Relaxed structures from a DFT study of Cd on Zn's site at the intrinsic stacking fault on (111) in ZnTe (F-43m)

They can include metastable forms and reference structures, such as a clean host or a free molecule. Learned potentials proposed many of the starting structures, and made any amorphous part.

A guest at one site (CdTe96Zn95), relaxed in r2SCAN:
192
Lattice="12.9704 -7.4884 0 0 14.9769 0 0 0 28.2747" pbc="T T T"
Te 6.484 -3.744 2.625
Te 10.81 -3.746 2.63
Te 0 0 2.629
Te 4.323 0 2.629
Te 8.646 0 2.625
Te 2.162 3.744 2.629
Te 6.483 3.743 2.63
Te 10.809 3.744 2.625
Te 0 7.487 2.625
Te 4.323 7.487 2.625
Te 8.647 7.489 2.625
Te 2.162 11.234 2.63
Zn 8.646 -4.992 3.505
Zn 2.162 -1.246 3.513
Zn 6.486 -1.249 3.508
Zn 10.807 -1.248 3.505
Zn 0.002 2.495 3.513
Zn 4.321 2.495 3.513
Zn 8.648 2.497 3.505
Zn 2.162 6.241 3.508
Zn 6.487 6.241 3.505
Zn 10.808 6.24 3.508
Zn 0 9.983 3.505
Zn 4.323 9.983 3.505
Te 8.644 -4.989 6.151
Te 2.162 -1.246 6.159
Te 6.485 -1.248 6.154
Te 10.804 -1.247 6.151
Te 0.002 2.495 6.159
Te 4.321 2.495 6.159
Te 8.65 2.499 6.151
Te 2.162 6.24 6.154
Te 6.489 6.242 6.151
Te 10.809 6.241 6.154
Te 0.001 9.98 6.151
Te 4.323 9.98 6.151
Zn 10.804 -6.237 7.029
Zn 8.646 -2.495 7.038
Zn 12.965 -2.494 7.029
Zn 10.809 1.248 7.034
Zn 6.49 1.251 7.029
Zn 4.329 4.995 7.029
Zn 8.648 4.993 7.038
Zn 2.162 8.735 7.038
Zn 6.485 8.737 7.034
Zn 0 12.475 7.029
Zn 4.323 12.475 7.029
Zn 2.162 1.248 7.055
Te 10.797 -6.235 9.673
Te 8.646 -2.496 9.685
Te 12.96 -2.489 9.673
Te 2.162 1.248 9.705
Te 10.809 1.248 9.68
Te 6.497 1.254 9.673
Te 4.334 4.999 9.673
Te 8.648 4.993 9.685
Te 2.162 8.736 9.685
Te 6.485 8.737 9.68
Te -0.001 12.468 9.672
Te 4.325 12.468 9.673
Zn 4.344 -0.012 10.541
Zn 2.162 3.768 10.541
Zn 12.95 7.477 10.541
Zn 10.808 -3.743 10.575
Zn 8.651 0 10.572
Zn 12.969 0.003 10.572
Zn 6.487 3.745 10.574
Zn 10.807 3.741 10.572
Zn 4.326 7.492 10.572
Zn 8.644 7.489 10.572
Zn 2.162 11.232 10.574
Zn 6.487 11.23 10.572
Te 10.815 -3.748 13.233
Te 4.444 -0.069 13.185
Te 8.672 -0.009 13.228
Te 12.966 0.026 13.229
Te 6.479 3.741 13.232
Te 10.789 3.728 13.228
Te 2.162 3.883 13.185
Te 12.851 7.419 13.184
Te 4.328 7.515 13.228
Te 8.622 7.48 13.229
Te 2.162 11.24 13.232
Te 6.505 11.216 13.229
Zn 8.654 -2.5 14.125
Zn 12.953 -2.459 14.128
Cd 2.162 1.248 14.129
Zn 6.526 1.245 14.128
Zn 10.809 1.248 14.132
Zn 4.341 5.029 14.128
Zn 8.64 4.988 14.125
Zn 12.948 4.959 14.128
Zn 2.162 8.745 14.125
Zn 6.485 8.737 14.132
Zn 10.768 8.734 14.127
Zn 4.346 12.447 14.128
Te 4.326 -2.497 16.783
Te 8.648 -2.496 16.781
Te 6.487 1.247 16.783
Te 10.809 1.248 16.786
Te 0 4.995 16.783
Te 4.324 4.995 16.783
Te 8.647 4.992 16.781
Te 12.969 4.992 16.783
Te 2.162 8.738 16.781
Te 6.486 8.737 16.786
Te 10.807 8.736 16.782
Te 2.162 1.249 16.929
Zn 6.487 -3.744 17.671
Zn 10.809 -3.744 17.669
Zn 4.346 -0.013 17.704
Zn 8.648 -0.001 17.671
Zn 6.486 3.745 17.669
Zn 10.808 3.745 17.671
Zn 2.162 3.771 17.704
Zn 0.001 7.49 17.671
Zn 4.323 7.49 17.671
Zn 8.647 7.488 17.671
Zn 12.948 7.476 17.704
Zn 2.162 11.233 17.669
Te 6.488 -3.745 20.317
Te 10.81 -3.745 20.315
Te 4.336 -0.007 20.344
Te 8.649 -0.002 20.317
Te 6.484 3.744 20.315
Te 10.806 3.744 20.317
Te 2.162 3.759 20.344
Te 0.001 7.491 20.317
Te 4.322 7.491 20.317
Te 8.645 7.486 20.317
Te 12.958 7.481 20.344
Te 2.162 11.234 20.315
Zn 8.649 -4.995 21.198
Zn 12.969 -4.992 21.204
Zn 6.497 -1.255 21.215
Zn 10.811 -1.249 21.198
Zn 4.325 2.497 21.205
Zn 8.645 2.494 21.198
Zn 6.483 6.24 21.198
Zn 10.797 6.234 21.214
Zn 2.162 6.254 21.215
Zn -0.001 9.987 21.198
Zn 4.325 9.987 21.198
Zn 2.162 13.727 21.204
Te 8.648 -4.994 23.845
Te 10.81 -1.249 23.845
Te 8.646 2.495 23.845
Te 6.483 6.24 23.845
Te -0.001 9.986 23.845
Te 4.324 9.986 23.845
Te 6.49 -1.251 23.857
Te 2.162 -1.249 23.851
Te -0.001 2.496 23.851
Te 4.324 2.496 23.851
Te 2.161 6.246 23.857
Te 10.803 6.237 23.857
Zn 10.808 -6.241 24.73
Zn 4.324 -2.497 24.73
Zn 8.652 -2.5 24.732
Zn 2.162 1.248 24.73
Zn 6.486 1.247 24.73
Zn 10.808 1.248 24.726
Zn 0 4.993 24.73
Zn 4.323 4.993 24.73
Zn 8.641 4.989 24.732
Zn 2.162 8.743 24.732
Zn 6.485 8.736 24.726
Zn -0.001 12.48 24.73
Te 10.808 -6.241 27.376
Te 4.323 -2.496 27.376
Te 8.649 -2.498 27.377
Te 2.161 1.248 27.376
Te 6.485 1.247 27.376
Te 10.808 1.248 27.372
Te 0 4.992 27.376
Te 4.323 4.992 27.376
Te 8.644 4.99 27.377
Te 2.161 8.739 27.377
Te 6.485 8.736 27.372
Te 0 12.48 27.376
Zn 6.485 -3.745 28.254
Zn 10.81 -3.746 28.259
Zn 0 0 28.257
Zn 4.323 0 28.257
Zn 8.647 -0.001 28.254
Zn 2.162 3.744 28.257
Zn 6.483 3.743 28.259
Zn 10.808 3.743 28.254
Zn 0 7.489 28.254
Zn 4.323 7.489 28.254
Zn 8.646 7.488 28.254
Zn 2.162 11.235 28.259

A guest at one site (CdTe96Zn95), relaxed in r2SCAN:
192
Lattice="12.9704 -7.4884 0 0 14.9769 0 0 0 28.2747" pbc="T T T"
Te 6.477 -3.74 2.619
Te 10.808 -3.746 2.624
Te 0 0 2.627
Te 4.323 0.001 2.624
Te 8.647 0 2.629
Te 2.162 3.743 2.624
Te 6.494 3.749 2.619
Te 10.81 3.744 2.623
Te 0 7.478 2.619
Te 4.324 7.488 2.629
Te 8.648 7.489 2.624
Te 2.161 11.233 2.624
Zn 8.638 -4.987 3.491
Zn 10.808 -1.251 3.509
Zn 2.162 -1.248 3.509
Zn 6.483 -1.246 3.509
Zn 0 2.496 3.508
Zn 4.333 2.501 3.491
Zn 8.65 2.497 3.508
Zn 2.163 6.237 3.509
Zn 6.488 6.242 3.509
Zn 10.809 6.24 3.509
Zn 0 9.974 3.491
Zn 4.321 9.985 3.509
Te 8.629 -4.982 6.132
Te 4.343 2.507 6.133
Te 0.001 9.962 6.132
Te 10.809 -1.255 6.156
Te 2.162 -1.248 6.155
Te 6.481 -1.245 6.156
Te 0.001 2.495 6.155
Te 8.653 2.498 6.156
Te 2.163 6.234 6.156
Te 6.491 6.244 6.156
Te 10.81 6.24 6.155
Te 4.318 9.987 6.156
Zn 10.788 -6.228 7.004
Zn 4.322 -2.495 7.043
Zn 8.642 -2.494 7.037
Zn 10.81 1.241 7.036
Zn 2.184 1.26 7.004
Zn 6.491 1.251 7.037
Zn 0.001 4.99 7.043
Zn 4.33 4.995 7.037
Zn 8.65 4.993 7.043
Zn 2.162 8.73 7.037
Zn 6.481 8.74 7.037
Zn 0.001 12.456 7.004
Te 10.692 -6.173 9.639
Te 2.281 1.316 9.638
Te 0.001 12.344 9.638
Te 4.319 -2.493 9.691
Te 8.627 -2.481 9.684
Te 10.807 1.222 9.684
Te 6.51 1.258 9.684
Te 0.001 4.985 9.691
Te 4.346 5.007 9.684
Te 8.654 4.995 9.691
Te 2.166 8.71 9.684
Te 6.463 8.747 9.684
Zn 6.479 -3.74 10.58
Zn 10.787 -3.712 10.579
Cd 0.002 -0.001 10.578
Zn 4.365 0.003 10.579
Zn 8.648 -0.001 10.581
Zn 6.494 3.749 10.58
Zn 10.793 3.707 10.579
Zn 2.186 3.777 10.579
Zn 0.001 7.479 10.58
Zn 4.325 7.488 10.581
Zn 8.608 7.492 10.579
Zn 2.18 11.196 10.579
Te 6.486 -3.744 13.236
Te 10.808 -3.744 13.236
Te 4.325 0.001 13.236
Te 8.648 0 13.236
Te 2.164 3.744 13.236
Te 6.486 3.744 13.236
Te 10.81 3.743 13.236
Te 0.001 7.488 13.236
Te 4.324 7.488 13.236
Te 8.647 7.489 13.236
Te 2.162 11.231 13.236
Te 0.001 0 13.378
Zn 4.324 -2.496 14.13
Zn 8.648 -2.496 14.129
Zn 6.486 1.247 14.129
Zn 10.808 1.248 14.129
Zn 0.001 4.992 14.13
Zn 4.324 4.993 14.129
Zn 8.647 4.992 14.13
Zn 2.163 8.736 14.129
Zn 6.485 8.735 14.129
Zn 10.788 -6.229 14.162
Zn 2.184 1.26 14.162
Zn 0.001 12.456 14.162
Te 10.798 -6.234 16.811
Te 4.323 -2.495 16.785
Te 8.646 -2.495 16.784
Te 6.487 1.249 16.784
Te 10.809 1.246 16.784
Te 2.173 1.254 16.811
Te 0.001 4.991 16.785
Te 4.325 4.993 16.784
Te 8.649 4.993 16.785
Te 2.162 8.735 16.784
Te 6.484 8.737 16.784
Te 0 12.469 16.811
Zn 6.485 -3.744 17.67
Zn 10.807 -3.736 17.681
Zn 0 0 17.67
Zn 4.333 -0.002 17.681
Zn 8.647 0 17.67
Zn 6.487 3.745 17.67
Zn 10.803 3.738 17.681
Zn 2.165 3.753 17.681
Zn 0.001 7.487 17.67
Zn 4.324 7.489 17.67
Zn 8.639 7.487 17.681
Zn 2.168 11.227 17.681
Te 6.486 -3.745 20.316
Te 10.808 -3.741 20.324
Te 0 0 20.318
Te 4.327 -0.002 20.324
Te 8.647 0 20.316
Te 2.162 3.748 20.324
Te 6.484 3.744 20.316
Te 10.805 3.742 20.324
Te 0 7.489 20.316
Te 4.323 7.489 20.316
Te 8.644 7.487 20.324
Te 2.165 11.231 20.324
Zn 8.646 -4.992 21.2
Zn 2.161 -1.248 21.199
Zn 6.488 -1.25 21.201
Zn 10.809 -1.244 21.201
Zn 0 2.496 21.199
Zn 4.324 2.497 21.2
Zn 8.644 2.495 21.201
Zn 2.162 6.244 21.201
Zn 6.482 6.239 21.201
Zn 10.809 6.241 21.199
Zn 0 9.984 21.2
Zn 4.327 9.983 21.201
Te 8.646 -4.992 23.846
Te 2.161 -1.248 23.845
Te 6.486 -1.249 23.846
Te 10.808 -1.246 23.846
Te 0 2.496 23.845
Te 4.323 2.496 23.846
Te 8.645 2.495 23.846
Te 2.161 6.242 23.846
Te 6.483 6.24 23.846
Te 10.809 6.241 23.845
Te 0 9.984 23.846
Te 4.324 9.984 23.846
Zn 10.808 -6.24 24.726
Zn 4.323 -2.496 24.723
Zn 8.648 -2.496 24.728
Zn 2.161 1.248 24.726
Zn 6.484 1.247 24.728
Zn 10.808 1.249 24.728
Zn 0 4.992 24.723
Zn 4.322 4.992 24.728
Zn 8.647 4.993 24.723
Zn 2.162 8.738 24.728
Zn 6.485 8.736 24.728
Zn 0 12.481 24.726
Te 10.809 -6.241 27.372
Te 4.321 -2.495 27.368
Te 8.647 -2.496 27.374
Te 2.161 1.248 27.372
Te 6.485 1.248 27.374
Te 10.808 1.248 27.374
Te 0 4.99 27.368
Te 4.323 4.993 27.374
Te 8.649 4.993 27.368
Te 2.162 8.736 27.374
Te 6.484 8.736 27.374
Te 0 12.481 27.372
Zn 6.482 -3.742 28.249
Zn 6.488 3.746 28.249
Zn 0 7.485 28.249
Zn 10.809 -3.744 28.253
Zn 0 0 28.255
Zn 4.323 0 28.253
Zn 8.647 0 28.257
Zn 2.161 3.744 28.253
Zn 10.808 3.745 28.253
Zn 4.323 7.488 28.257
Zn 8.647 7.488 28.253
Zn 2.162 11.233 28.253

A guest at one site (CdTe96Zn95), relaxed in r2SCAN:
192
Lattice="12.9704 -7.4884 0 0 14.9769 0 0 0 28.2747" pbc="T T T"
Te 6.488 -3.746 2.633
Te 10.809 -3.744 2.632
Te 0 0 2.631
Te 4.324 0 2.632
Te 8.647 0 2.627
Te 2.162 3.744 2.632
Te 6.483 3.742 2.633
Te 10.809 3.744 2.632
Te 0 7.492 2.633
Te 4.324 7.488 2.627
Te 8.647 7.488 2.632
Te 2.162 11.233 2.632
Zn 8.649 -4.994 3.515
Zn 2.162 -1.248 3.513
Zn 6.487 -1.248 3.51
Zn 10.809 -1.247 3.51
Zn 0 2.496 3.513
Zn 4.322 2.495 3.515
Zn 8.647 2.495 3.51
Zn 2.163 6.241 3.51
Zn 6.485 6.24 3.51
Zn 10.809 6.241 3.513
Zn 0 9.987 3.515
Zn 4.324 9.984 3.51
Te 8.649 -4.994 6.161
Te 2.162 -1.248 6.16
Te 6.486 -1.247 6.155
Te 10.808 -1.248 6.155
Te 0 2.495 6.16
Te 4.322 2.495 6.161
Te 8.648 2.495 6.155
Te 2.163 6.24 6.155
Te 6.485 6.241 6.155
Te 10.81 6.241 6.16
Te 0 9.987 6.161
Te 4.323 9.984 6.155
Zn 10.811 -6.241 7.044
Zn 4.325 -2.497 7.034
Zn 8.646 -2.496 7.037
Zn 2.16 1.247 7.044
Zn 6.486 1.249 7.037
Zn 10.809 1.247 7.037
Zn 0 4.994 7.034
Zn 4.325 4.993 7.037
Zn 8.646 4.992 7.034
Zn 2.162 8.735 7.037
Zn 6.485 8.737 7.037
Zn 0 12.483 7.044
Te 10.81 -6.241 9.691
Te 4.326 -2.498 9.679
Te 8.645 -2.495 9.682
Te 2.161 1.247 9.691
Te 6.488 1.25 9.682
Te 10.809 1.245 9.682
Te 0 4.995 9.679
Te 4.326 4.993 9.682
Te 8.645 4.991 9.679
Te 2.162 8.734 9.682
Te 6.483 8.738 9.682
Te 0 12.482 9.691
Zn 6.486 -3.744 10.573
Zn 10.808 -3.739 10.563
Zn 0.001 0 10.589
Zn 4.329 -0.002 10.563
Zn 8.647 0 10.57
Zn 2.163 3.749 10.563
Zn 6.486 3.744 10.573
Zn 10.805 3.741 10.563
Zn 0.001 7.488 10.572
Zn 4.324 7.488 10.57
Zn 8.643 7.486 10.563
Zn 2.166 11.229 10.563
Te 6.487 -3.746 13.229
Te 10.808 -3.732 13.216
Te 0 0 13.249
Te 4.335 -0.006 13.216
Te 8.647 0 13.225
Te 6.484 3.743 13.229
Te 10.798 3.737 13.216
Te 2.163 3.757 13.216
Te 0 7.49 13.229
Te 4.324 7.488 13.225
Te 8.636 7.482 13.216
Te 2.173 11.225 13.216
Zn 10.788 -6.229 14.089
Zn 4.326 -2.498 14.121
Zn 8.646 -2.493 14.121
Zn 6.489 1.247 14.121
Zn 10.807 1.245 14.121
Zn 2.183 1.26 14.089
Zn 0 4.994 14.121
Zn 4.325 4.995 14.121
Zn 8.645 4.991 14.122
Zn 2.164 8.734 14.121
Zn 6.482 8.736 14.121
Zn 0 12.456 14.089
Te 10.689 -6.171 16.731
Te 2.283 1.317 16.731
Te 0 12.342 16.731
Te 4.32 -2.494 16.777
Te 8.629 -2.48 16.777
Te 10.804 1.223 16.776
Te 6.509 1.256 16.776
Te 0 4.987 16.777
Te 4.343 5.009 16.776
Te 8.652 4.995 16.777
Te 2.167 8.712 16.776
Te 6.462 8.744 16.777
Zn 6.48 -3.741 17.667
Zn 10.789 -3.71 17.67
Cd 0.001 0 17.668
Zn 4.364 0 17.67
Zn 8.647 0 17.675
Zn 6.492 3.748 17.667
Zn 10.789 3.71 17.67
Zn 2.182 3.779 17.67
Zn 0 7.481 17.667
Zn 4.324 7.488 17.675
Zn 8.607 7.488 17.67
Zn 2.182 11.198 17.67
Te 6.485 -3.744 20.314
Te 10.809 -3.743 20.316
Te 4.325 -0.001 20.316
Te 8.647 0 20.319
Te 2.162 3.746 20.316
Te 6.486 3.744 20.314
Te 10.807 3.743 20.316
Te 0 7.488 20.314
Te 4.324 7.488 20.319
Te 8.646 7.487 20.316
Te 2.164 11.232 20.316
Te 0 0 20.463
Zn 8.647 -4.992 21.197
Zn 2.184 -1.261 21.234
Zn 6.486 -1.249 21.2
Zn 10.81 -1.247 21.2
Zn 0 2.522 21.234
Zn 4.324 2.496 21.197
Zn 8.647 2.496 21.2
Zn 2.162 6.241 21.2
Zn 6.485 6.239 21.2
Zn 10.787 6.227 21.234
Zn 0 9.984 21.197
Zn 4.325 9.985 21.2
Te 8.648 -4.993 23.845
Te 6.487 -1.25 23.848
Te 10.81 -1.246 23.848
Te 4.323 2.495 23.844
Te 8.644 2.496 23.848
Te 2.161 6.243 23.848
Te 6.484 6.238 23.848
Te 0 9.985 23.844
Te 4.327 9.984 23.848
Te 2.175 -1.256 23.875
Te 0 2.511 23.875
Te 10.796 6.233 23.875
Zn 10.807 -6.239 24.735
Zn 4.335 -2.503 24.746
Zn 8.65 -2.497 24.728
Zn 2.164 1.249 24.735
Zn 6.484 1.246 24.728
Zn 10.808 1.251 24.728
Zn 0 5.006 24.746
Zn 4.321 4.992 24.728
Zn 8.636 4.985 24.746
Zn 2.163 8.739 24.728
Zn 6.487 8.734 24.728
Zn 0 12.478 24.735
Te 10.808 -6.24 27.381
Te 4.329 -2.499 27.388
Te 8.649 -2.497 27.375
Te 2.163 1.249 27.381
Te 6.484 1.247 27.375
Te 10.809 1.25 27.375
Te 0 4.998 27.388
Te 4.322 4.991 27.375
Te 8.642 4.989 27.388
Te 2.162 8.738 27.375
Te 6.487 8.735 27.375
Te 0 12.479 27.381
Zn 6.491 -3.748 28.263
Zn 10.809 -3.743 28.261
Zn 0 0 28.26
Zn 4.325 0 28.261
Zn 8.647 0 28.255
Zn 2.162 3.745 28.261
Zn 6.48 3.741 28.263
Zn 10.808 3.744 28.261
Zn 0 7.495 28.263
Zn 4.324 7.488 28.255
Zn 8.646 7.488 28.261
Zn 2.163 11.232 28.261

A guest at one site (CdTe96Zn95), relaxed in r2SCAN:
192
Lattice="12.9704 -7.4884 0 0 14.9769 0 0 0 28.2747" pbc="T T T"
Zn 4.346 -0.013 0.02
Zn 2.162 3.77 0.02
Zn 12.949 7.475 0.02
Te 6.488 -3.745 2.633
Te 10.81 -3.745 2.631
Te 8.649 -0.002 2.633
Te 6.485 3.744 2.631
Te 10.806 3.744 2.633
Te 0.001 7.491 2.633
Te 4.323 7.491 2.633
Te 8.646 7.486 2.633
Te 2.162 11.234 2.631
Te 4.337 -0.007 2.661
Te 2.162 3.759 2.661
Te 12.958 7.481 2.661
Zn 8.649 -4.994 3.514
Zn 12.969 -4.991 3.521
Zn 6.497 -1.255 3.531
Zn 10.812 -1.249 3.514
Zn 4.326 2.497 3.521
Zn 8.646 2.494 3.514
Zn 6.483 6.24 3.514
Zn 10.797 6.233 3.531
Zn 2.162 6.254 3.531
Zn 0 9.987 3.514
Zn 4.325 9.987 3.514
Zn 2.162 13.727 3.521
Te 8.648 -4.993 6.161
Te 6.491 -1.251 6.174
Te 2.162 -1.249 6.167
Te 10.81 -1.249 6.161
Te -0.001 2.497 6.167
Te 4.325 2.497 6.167
Te 8.646 2.495 6.161
Te 2.162 6.246 6.173
Te 6.484 6.24 6.161
Te 10.804 6.237 6.173
Te 0 9.986 6.161
Te 4.324 9.986 6.161
Zn 10.808 -6.241 7.046
Zn 4.325 -2.497 7.046
Zn 8.653 -2.499 7.048
Zn 2.162 1.248 7.045
Zn 6.487 1.248 7.046
Zn 10.809 1.248 7.041
Zn 0 4.993 7.046
Zn 4.324 4.993 7.046
Zn 8.642 4.989 7.048
Zn 2.162 8.743 7.048
Zn 6.486 8.737 7.041
Zn 0 12.48 7.046
Te 10.809 -6.24 9.692
Te 4.324 -2.496 9.692
Te 8.649 -2.497 9.693
Te 2.162 1.248 9.691
Te 6.486 1.248 9.692
Te 10.809 1.248 9.687
Te 0 4.992 9.692
Te 4.324 4.992 9.692
Te 8.645 4.991 9.693
Te 2.162 8.739 9.693
Te 6.486 8.737 9.687
Te 0 12.481 9.692
Zn 6.486 -3.745 10.575
Zn 10.81 -3.745 10.58
Zn 0.001 0 10.577
Zn 4.324 0 10.577
Zn 8.648 0.001 10.575
Zn 2.162 3.744 10.577
Zn 6.485 3.744 10.58
Zn 10.809 3.743 10.575
Zn 0 7.489 10.575
Zn 4.325 7.489 10.575
Zn 8.646 7.489 10.575
Zn 2.162 11.234 10.58
Te 10.808 -3.744 13.234
Te 0.001 0 13.232
Te 4.323 0 13.232
Te 8.648 0.002 13.23
Te 12.969 -0.001 13.23
Te 2.162 3.744 13.232
Te 6.486 3.744 13.234
Te 10.81 3.743 13.23
Te 4.325 7.488 13.23
Te 8.647 7.49 13.23
Te 2.162 11.232 13.234
Te 6.484 11.231 13.23
Zn 10.809 -6.241 14.122
Zn 4.324 -2.496 14.122
Zn 8.644 -2.495 14.118
Zn 2.162 1.248 14.124
Zn 6.485 1.247 14.122
Zn 10.809 1.248 14.124
Zn 0.001 4.993 14.122
Zn 4.323 4.992 14.122
Zn 8.65 4.994 14.118
Zn 2.162 8.733 14.118
Zn 6.485 8.736 14.124
Zn 0 12.481 14.122
Te 10.81 -6.239 16.775
Te 4.323 -2.496 16.775
Te 8.639 -2.491 16.77
Te 2.162 1.248 16.778
Te 6.485 1.249 16.775
Te 10.809 1.248 16.779
Te 0 4.991 16.775
Te 4.325 4.991 16.775
Te 8.656 4.997 16.77
Te 2.162 8.727 16.77
Te 6.486 8.736 16.779
Te 0.002 12.481 16.775
Zn 10.8 -3.739 17.647
Zn 6.495 3.75 17.647
Zn 2.162 11.222 17.647
Zn 6.483 -3.744 17.664
Zn 0 0 17.664
Zn 4.324 0 17.664
Zn 8.645 0.002 17.664
Zn 2.162 3.745 17.664
Zn 10.812 3.745 17.664
Zn 0 7.486 17.663
Zn 4.325 7.486 17.663
Zn 8.65 7.491 17.664
Te 6.48 -3.743 20.309
Te 10.79 -3.733 20.287
Te 0.001 0 20.309
Te 4.323 0 20.309
Te 8.643 0.004 20.309
Te 2.162 3.743 20.309
Te 10.814 3.746 20.309
Te 6.505 3.755 20.287
Te -0.001 7.483 20.309
Te 4.325 7.483 20.309
Te 8.652 7.492 20.309
Te 2.162 11.21 20.287
Zn 8.642 -4.989 21.191
Zn 12.95 -4.98 21.158
Zn 6.484 -1.247 21.194
Zn 10.804 -1.245 21.191
Zn 4.345 2.508 21.158
Zn 8.653 2.499 21.191
Zn 2.162 6.238 21.194
Zn 6.491 6.243 21.191
Zn 10.811 6.241 21.194
Zn 0.001 9.978 21.191
Zn 4.324 9.979 21.191
Zn 2.162 13.704 21.158
Te 12.853 -4.925 23.792
Te 6.481 -1.246 23.843
Te 10.79 -1.233 23.839
Te 8.67 2.505 23.839
Te 12.967 2.471 23.839
Te 4.441 2.564 23.793
Te 2.162 6.235 23.843
Te 10.813 6.243 23.843
Te 6.505 6.255 23.839
Te 4.327 9.96 23.839
Te 8.624 9.994 23.839
Te 2.162 13.593 23.793
Zn 8.641 -2.492 24.728
Zn 12.95 -2.463 24.727
Cd 2.162 1.248 24.729
Zn 6.525 1.249 24.728
Zn 10.809 1.248 24.731
Zn 4.345 5.026 24.728
Zn 8.654 4.996 24.728
Zn 12.952 4.957 24.728
Zn 2.162 8.729 24.728
Zn 6.486 8.736 24.731
Zn 10.77 8.738 24.728
Zn 4.343 12.446 24.728
Te 10.808 -6.241 27.376
Te 4.325 -2.497 27.376
Te 8.647 -2.496 27.375
Te 6.487 1.247 27.376
Te 10.809 1.248 27.378
Te 0.001 4.993 27.376
Te 4.324 4.993 27.376
Te 8.648 4.993 27.375
Te 2.162 8.736 27.375
Te 6.486 8.736 27.378
Te -0.001 12.48 27.376
Te 2.162 1.248 27.524
Zn 6.486 -3.744 28.26
Zn 10.809 -3.744 28.258
Zn 8.648 0 28.26
Zn 6.486 3.744 28.258
Zn 10.809 3.744 28.26
Zn 0.001 7.489 28.26
Zn 4.324 7.489 28.26
Zn 8.647 7.488 28.26
Zn 2.162 11.232 28.258
